Relaxed surfaces of CdAs2Sn (R3m)

Miller indices refer to the conventional cell with roughly a = 4.3 Å, c = 21.1 Å. A slab's termination, or an adsorbate's site, needn't be the most stable one. Unless it was free, the lattice is the bulk crystal's, which may come from another functional.

A (11-23) slab (14 As, 7 Cd and 7 Sn atoms), relaxed in r2SCAN+rVV10 with the first 10 atoms held:
28
Lattice="7.4064 0 0 1.2617 7.3809 0 0 0 28.6538" pbc="T T F"
As 2.467 7.175 12.13
Sn 2.647 2.08 12.451
As 5.045 1.67 13.205
Cd 6.034 4.033 13.384
As 1.205 3.592 14.195
Sn 2.647 5.878 14.516
As 5.045 5.468 15.27
Cd 4.773 0.45 15.449
As 7.35 0.01 16.259
Sn 1.386 2.295 16.58
Sn 3.501 1.884 7.914
As 4.008 6.607 7.982
Cd 0.399 0.076 8.078
As 5.983 1.563 8.841
Cd 7.355 3.536 9.705
As 2.553 3.306 10.124
Sn 3.9 5.649 10.4
Cd 6.064 0.365 11.173
As 6.328 5.345 11.17
Cd 4.648 4.036 17.421
As 3.615 1.566 17.686
As 7.607 3.856 18.443
Sn 1.694 6.146 18.602
As 4.09 5.503 19.516
Sn 1.903 2.219 19.806
Cd 5.474 2.231 20.24
As 7.41 0.492 20.585
As 3.538 3.796 21.175

A (11-23) slab (20 As, 10 Cd and 10 Sn atoms), relaxed in r2SCAN+rVV10 with the first 10 atoms held:
40
Lattice="7.4064 0 0 1.2617 7.3809 0 0 0 34.8478" pbc="T T F"
As 5.045 5.468 15.27
Cd 4.773 0.45 15.449
As 7.35 0.01 16.259
Sn 1.386 2.295 16.58
As 3.783 1.885 17.334
Cd 4.773 4.249 17.513
As 7.35 3.808 18.324
Sn 1.386 6.094 18.645
As 3.783 5.684 19.399
Cd 3.511 0.666 19.578
Sn 3.405 1.88 7.975
As 3.961 6.589 8.036
Cd 0.346 0.043 8.082
As 5.95 1.603 8.742
Cd 7.309 3.532 9.72
As 2.497 3.284 10.208
Sn 3.844 5.635 10.457
Cd 5.991 0.429 11.089
As 6.305 5.381 11.151
As 2.4 7.172 12.178
Sn 2.645 2.028 12.524
As 5.087 1.663 13.189
Cd 6.055 4.057 13.355
As 1.199 3.578 14.242
Sn 2.63 5.87 14.524
As 6.134 0.341 20.217
Sn 7.606 2.57 20.667
As 2.527 1.996 21.578
Cd 3.512 4.398 21.662
As 6.168 4.109 22.35
Sn 7.533 6.451 22.516
Cd 2.145 0.648 23.768
As 2.236 5.619 23.801
As 5.042 0.58 24.374
Sn 6.551 2.842 24.702
As 1.454 2.146 25.796
Sn 7.847 6.287 25.841
Cd 3.94 6.149 26.431
As 6.001 4.549 26.676
As 0.774 0.378 27.356

A (0001) slab (4 As, 2 Cd and 2 Sn atoms), relaxed in r2SCAN+rVV10 with the first 4 atoms held:
8
Lattice="4.3232 0 0 -2.1616 3.744 0 0 0 25.5889" pbc="T T F"
As 2.162 1.248 10.822
Cd 0 2.496 11.426
As 0 2.496 14.163
Sn 0 0 15.248
As 0 0 7.114
Sn 2.162 1.248 8.222
As 0 0 17.876
Cd 2.162 1.248 18.036

A (02-21) slab (14 As, 7 Cd and 7 Sn atoms), relaxed in r2SCAN+rVV10 with the first 10 atoms held:
28
Lattice="4.3232 0 0 -2.1616 14.002 0 0 0 27.6758" pbc="T T F"
Sn 2.162 10.302 11.881
As 2.162 12.839 12.108
Cd 0 6.384 12.784
As 0 9.11 13.028
Sn 2.162 3.134 13.746
As 2.162 5.671 13.973
Cd 2.162 13.218 14.648
As 0 1.942 14.892
Sn 0 9.968 15.61
As 0 12.505 15.837
Sn 0 10.584 7.881
As 0 13.291 8.159
Cd 0 0.688 8.422
As 2.162 9.655 9.341
Cd 2.162 7.029 9.573
Sn 0 3.144 9.96
As 0 5.769 10.168
Cd 0 13.496 10.788
As 2.162 2.223 11.314
As 2.162 8.607 16.412
Cd 2.162 5.8 16.533
Sn 0 1.796 17.605
As 2.162 0.011 17.838
As 0 5.315 17.953
Sn 2.162 8.614 19.071
Cd 0 11.776 19.312
As 0 7.013 19.635
As 2.162 10.788 20.396

A (11-23) slab (14 As, 7 Cd and 7 Sn atoms), relaxed in r2SCAN+rVV10 with the first 10 atoms held:
28
Lattice="7.4064 0 0 1.2617 7.3809 0 0 0 28.0222" pbc="T T F"
Sn 2.647 2.08 11.641
As 5.045 1.67 12.395
Cd 6.034 4.033 12.573
As 1.205 3.592 13.384
Sn 2.647 5.878 13.705
As 5.045 5.468 14.459
Cd 4.773 0.45 14.638
As 7.35 0.01 15.449
Sn 1.386 2.295 15.77
As 3.783 1.885 16.524
As 3.132 7.335 7.668
As 6.928 0.957 7.863
Sn 3.954 1.63 8.011
Cd 7.141 3.294 8.913
As 2.436 3.456 9.391
Sn 3.763 5.761 9.697
Cd 6.066 0.348 10.329
As 6.249 5.3 10.263
As 2.388 7.233 11.46
Cd 4.698 4.298 16.728
As 7.37 3.81 17.516
Sn 1.339 6.162 17.809
As 3.804 5.889 18.602
Cd 3.727 0.883 18.934
Sn 0.403 2.093 19.502
As 6.19 0.097 19.727
Cd 3.167 4.079 20.183
As 2.337 1.907 21.114

A (11-29) slab (14 As, 7 Cd and 7 Sn atoms), relaxed in r2SCAN+rVV10 with the first 10 atoms held:
28
Lattice="7.488 0 0 -1.248 9.5224 0 0 0 25.179" pbc="T T F"
Sn 3.744 9.292 11.095
As 1.248 3.106 11.246
Cd 6.24 3.549 11.657
As 2.496 7.025 11.939
Sn 0 7.82 12.677
As 4.992 1.634 12.829
Cd 2.496 2.076 13.24
As 6.24 5.553 13.522
Sn 3.744 6.348 14.26
As 1.248 0.162 14.412
As 0.157 2.613 7.376
As 0.968 4.902 7.466
Sn 5.275 2.626 8.575
As 3.826 0.405 8.736
Cd -0.757 6.215 8.89
Sn 1.333 1.284 9.486
As 4.747 4.779 9.767
Cd 2.134 5.094 9.841
As 6.315 8.522 10.314
Cd 6.224 0.747 14.906
As 2.589 4.085 15.109
Sn 0.085 4.785 15.826
As 3.631 8.268 16.015
Cd 0.991 8.203 16.289
As 6.214 2.749 16.655
Sn 4.204 4.292 17.331
Cd 5.426 7.119 17.365
As 0.261 6.357 17.944

A (0 1 -1 11) slab (14 As, 7 Cd and 7 Sn atoms), relaxed in r2SCAN+rVV10 with the first 12 atoms held:
28
Lattice="4.3232 0 0 2.1616 15.3974 0 0 0 27.2261" pbc="T T F"
Cd 2.162 1.992 11.532
As 4.323 0.606 11.558
As 4.323 6.57 12.277
Sn 2.162 8.174 12.679
Cd 2.162 14.052 13.227
As 4.323 12.665 13.254
As 2.162 3.232 13.972
Sn 4.323 4.836 14.374
As 2.162 9.327 14.949
Cd 4.323 10.714 14.923
As 2.162 15.291 15.668
Sn 2.162 1.498 16.07
As 4.323 0.607 7.16
Sn 2.162 2.123 7.565
As 4.323 13.012 8.883
Sn 2.162 14.548 9.436
As 2.162 3.797 9.529
Cd 4.323 4.92 10.218
As 2.162 9.769 10.532
Sn 4.323 11.377 11.029
Cd 2.162 7.197 16.307
As 4.323 5.886 16.75
As 4.323 11.846 17.342
Sn 2.162 13.353 17.648
Cd 4.323 3.668 18.051
As 2.162 2.386 18.523
Cd 2.162 0.014 19.669
As 2.162 14.05 20.137

A (11-20) slab (14 As, 7 Cd and 7 Sn atoms), relaxed in r2SCAN+rVV10:
28
Lattice="7.4064 0 0 -2.5235 7.0499 0 0 0 27.3495" pbc="T T F"
As 4.937 4.336 6.672
As 2.613 0.855 7.213
Cd -2.291 6.741 7.636
Sn 2.849 3.398 7.707
Cd 5.902 3.604 9.092
As 6.266 1.033 9.319
Sn 3.869 0.141 9.407
As 1.122 4.479 9.438
As 4.999 4.469 11.417
Cd 7.242 0.007 11.487
As 2.426 0.917 11.564
Sn 2.584 3.623 11.572
Sn 3.889 0.149 13.675
As 6.293 0.984 13.675
Cd 5.94 3.556 13.675
As 1.137 4.484 13.675
As 2.426 0.917 15.785
Sn 2.584 3.623 15.778
Cd 7.242 0.007 15.863
As 4.999 4.469 15.933
Sn 3.869 0.141 17.942
As 1.122 4.479 17.911
As 6.266 1.033 18.031
Cd 5.902 3.604 18.258
Sn 2.849 3.398 19.643
Cd -2.291 6.741 19.713
As 2.613 0.855 20.136
As 4.937 4.336 20.678

A (01-18) slab (14 As, 7 Cd and 7 Sn atoms), relaxed in r2SCAN+rVV10 with the first 15 atoms held:
28
Lattice="4.3232 0 0 0 12.178 0 0 0 29.5056" pbc="T T F"
As 0 7.539 11.478
As 0 1.534 11.597
Sn 2.162 9.184 11.652
Cd 0 12.011 13.521
As 2.162 4.47 13.621
As 2.162 10.642 13.74
Sn 0 6.114 13.796
Cd 2.162 8.942 15.665
As 0 1.401 15.765
Sn 2.162 3.045 15.94
As 0 7.573 15.884
Cd 0 5.872 17.809
As 2.162 10.509 17.909
As 2.162 4.503 18.028
Sn 0 12.154 18.084
As 0 0.973 7.209
Sn 2.162 2.557 7.343
As 2.162 4.459 9.107
As 2.162 10.425 9.31
Cd 0 5.681 9.617
Sn 0 12.045 9.644
Cd 2.162 2.927 11.291
Cd 2.162 2.531 19.665
As 0 7.355 20.032
Sn 2.162 8.888 20.125
As 0 1.288 20.338
Cd 0 11.286 21.798
As 2.162 9.999 22.461

A (1 0 -1 16) slab (18 As, 9 Cd and 9 Sn atoms), relaxed in r2SCAN+rVV10 with the first 16 atoms held:
36
Lattice="4.3232 0 0 0 21.1505 0 0 0 27.8423" pbc="T T F"
Sn 0 3.635 11.811
As 0 11.544 11.875
As 0 0.921 12.012
Cd 0 14.1 12.127
Sn 2.162 7.17 13.045
As 2.162 15.079 13.109
As 2.162 4.456 13.246
Cd 2.162 17.635 13.362
Sn 0 10.705 14.279
As 0 18.614 14.344
As 0 7.991 14.481
Cd 0 0.019 14.596
Sn 2.162 14.239 15.514
As 2.162 0.998 15.578
As 2.162 11.525 15.715
Cd 2.162 3.553 15.831
As 2.162 0.113 8.173
Cd 2.162 2.656 8.683
As 0 4.086 9.236
Cd 0 19.496 9.156
Cd 0 6.568 9.925
As 2.162 7.852 10.527
As 2.162 18.533 10.677
Sn 2.162 21.131 10.776
Cd 2.162 10.345 11.222
Sn 0 17.615 16.708
As 0 14.931 16.977
As 0 4.562 17.205
Cd 0 8.131 17.182
Sn 2.162 20.927 17.881
As 2.162 18.29 18.188
Sn 2.162 5.689 18.563
As 2.162 8.23 18.61
Sn 0 2.891 19.316
As 0 0.292 19.421
As 2.162 3.927 20.554

A (1 0 -1 16) slab (28 As, 14 Cd and 14 Sn atoms), relaxed in r2SCAN+rVV10 with the first 12 atoms held:
56
Lattice="4.3232 0 0 0 21.1505 0 0 0 34.0141" pbc="T T F"
Sn 2.162 14.239 15.514
As 2.162 0.998 15.578
As 2.162 11.525 15.715
Cd 2.162 3.553 15.831
Sn 0 17.774 16.748
As 0 4.533 16.812
As 0 15.06 16.949
Cd 0 7.088 17.065
Sn 2.162 0.158 17.982
As 2.162 8.067 18.047
As 2.162 18.595 18.184
Cd 2.162 10.623 18.299
As 2.162 0.192 8.298
Cd 2.162 2.72 8.713
As 0 4.08 9.246
Cd 0 19.702 9.18
Cd 0 6.556 9.908
As 2.162 7.809 10.486
As 2.162 18.666 10.643
Sn 2.162 0.109 10.944
Cd 2.162 10.261 11.206
Sn 0 3.627 11.822
As 0 11.46 11.805
As 0 1.016 12.261
Cd 0 13.934 12.479
Sn 2.162 7.141 13.023
As 2.162 15.117 13.081
Cd 2.162 17.746 13.127
As 2.162 4.461 13.217
Sn 0 10.684 14.301
As 0 18.519 14.315
As 0 7.968 14.428
Cd 0 21.032 14.754
Sn 0 3.747 19.245
As 0 11.588 19.269
As 0 1.028 19.401
Cd 0 14.134 19.537
Sn 2.162 7.311 20.486
As 2.162 15.135 20.486
As 2.162 4.575 20.631
Cd 2.162 17.694 20.789
Sn 0 10.662 21.68
Cd 0 0.011 21.87
As 0 18.598 21.883
As 0 7.96 21.984
Sn 2.162 14.043 22.829
As 2.162 11.38 23.141
Cd 2.162 4.556 23.308
As 2.162 0.909 23.371
Sn 0 17.33 24.148
As 0 14.691 24.319
Sn 0 2.099 24.686
As 0 4.632 24.758
Sn 2.162 20.434 25.498
As 2.162 17.839 25.686
As 0 0.358 26.7

A (1 1 -2 15) slab (18 As, 9 Cd and 9 Sn atoms), relaxed in r2SCAN+rVV10 with the first 16 atoms held:
36
Lattice="7.488 0 0 -1.248 12.8622 0 0 0 27.3143" pbc="T T F"
As 1.248 1.573 11.414
Sn 0 9.422 11.617
Cd 6.24 1.901 11.921
As 6.24 7.017 11.878
As 3.744 12.619 12.585
Sn 3.744 7.605 12.789
As 2.496 5.201 13.049
Cd 2.496 0.084 13.093
As 0 10.803 13.757
Sn 0 5.789 13.961
As 6.24 3.385 14.221
Cd 4.992 11.13 14.265
As 3.744 8.986 14.929
Sn 3.744 3.973 15.133
As 2.496 1.568 15.393
Cd 1.248 9.314 15.437
As 7.18 0.485 7.372
As 2.426 12.177 8.441
Sn 5.243 1.401 8.762
Sn -0.018 12.802 9.414
As 6.19 10.44 9.544
As 5.337 3.626 9.966
Sn 3.732 11.048 10.529
As 2.463 8.679 10.684
Cd 3.018 3.367 11.006
Sn -0.074 1.966 16.186
As 0.025 7.136 16.224
Cd 4.925 7.203 16.361
As 5.154 12.473 16.598
Sn 2.581 12.785 17.121
As 3.787 5.122 17.479
Cd 1.198 5.252 17.508
As -0.2 3.295 18.468
Cd 4.685 2.927 18.645
Cd 1.607 1.747 19.288
As 3.84 0.695 19.666

A (1 1 -2 15) slab (28 As, 14 Cd and 14 Sn atoms), relaxed in r2SCAN+rVV10 with the first 14 atoms held:
56
Lattice="7.488 0 0 -1.248 12.8622 0 0 0 33.1738" pbc="T T F"
As 3.744 8.986 14.929
Sn 3.744 3.973 15.133
As 2.496 1.568 15.393
Cd 1.248 9.314 15.437
As 0 7.17 16.101
Sn 0 2.156 16.305
Cd 4.992 7.497 16.609
As 4.992 12.614 16.565
As 3.744 5.354 17.273
Sn 3.744 0.34 17.477
As 1.248 10.798 17.737
Cd 1.248 5.681 17.781
As 0 3.537 18.445
Sn 6.24 11.386 18.649
As 7.144 0.413 7.431
As 2.339 12.082 8.518
Sn 5.152 1.317 8.749
Sn -0.102 12.716 9.505
As 6.161 10.331 9.621
As 5.129 3.645 9.792
Sn 3.702 10.973 10.571
As 2.436 8.6 10.715
Cd 2.869 3.351 10.96
As 1.107 1.567 11.454
Sn -0.028 9.236 11.689
Cd 6.052 2.101 11.786
As 6.198 6.837 11.812
As 3.745 12.659 12.547
Sn 3.76 7.546 12.788
Cd 2.471 0.082 13.079
As 2.469 5.155 13.058
As -0.008 10.771 13.765
Sn -0.053 5.784 13.93
As 6.212 3.371 14.212
Cd 4.975 11.164 14.237
As 4.977 9.019 18.924
Cd 4.992 3.896 18.998
As 3.71 1.733 19.614
Sn 2.493 9.631 19.83
As 1.218 7.263 20.024
Cd 1.243 2.2 20.303
As -1.14 12.73 20.858
Sn 6.196 7.697 20.973
Cd 5.062 0.171 21.111
As 4.959 5.372 21.231
Sn 2.397 5.86 22.011
As 2.512 10.973 22.064
Cd -0.073 10.855 22.28
As 1.372 3.547 22.541
Sn 6.202 3.574 22.963
As 6.265 8.798 23.342
Cd 3.694 9.076 23.338
As 2.275 7.144 24.315
Cd -0.296 6.588 24.527
Cd 4.048 5.533 25.11
As 6.239 4.422 25.519

A (01-13) slab (20 As, 10 Cd and 10 Sn atoms), relaxed in r2SCAN+rVV10 with the first 16 atoms held:
40
Lattice="4.3232 0 0 2.1616 23.744 0 0 0 25.0896" pbc="T T F"
Cd 4.323 21.87 10.489
As 4.323 16.957 10.684
Sn 4.323 2.084 11.197
As 2.162 20.747 11.302
Cd 2.162 5.45 11.588
As 2.162 0.538 11.784
Sn 4.323 9.408 12.297
As 4.323 4.328 12.402
Cd 2.162 12.774 12.688
As 2.162 7.862 12.883
Sn 4.323 16.732 13.396
As 4.323 11.652 13.501
Cd 2.162 20.099 13.787
As 2.162 15.186 13.983
Sn 2.162 0.313 14.496
As 4.323 18.976 14.601
Sn 2.162 3.157 7.479
As 2.162 19.778 7.531
As 4.323 21.171 7.701
As 4.323 1.795 8.611
Sn 2.162 10.764 8.605
Cd 2.162 22.864 8.569
As 2.162 5.439 8.918
Cd 4.323 6.873 8.938
As 4.323 9.432 9.658
Cd 4.323 14.377 9.943
Sn 2.162 18.529 9.978
As 2.162 13.009 10.051
Cd 4.323 4.171 15.008
As 2.162 22.727 15.339
Sn 2.162 7.605 15.567
As 2.162 2.471 15.938
Cd 4.323 11.149 16.103
As 4.323 6.313 16.484
Sn 2.162 14.886 16.709
As 2.162 9.877 16.775
Cd 4.323 17.835 16.954
Sn 4.323 1.143 17.266
As 4.323 13.498 17.346
As 2.162 17.014 18.177
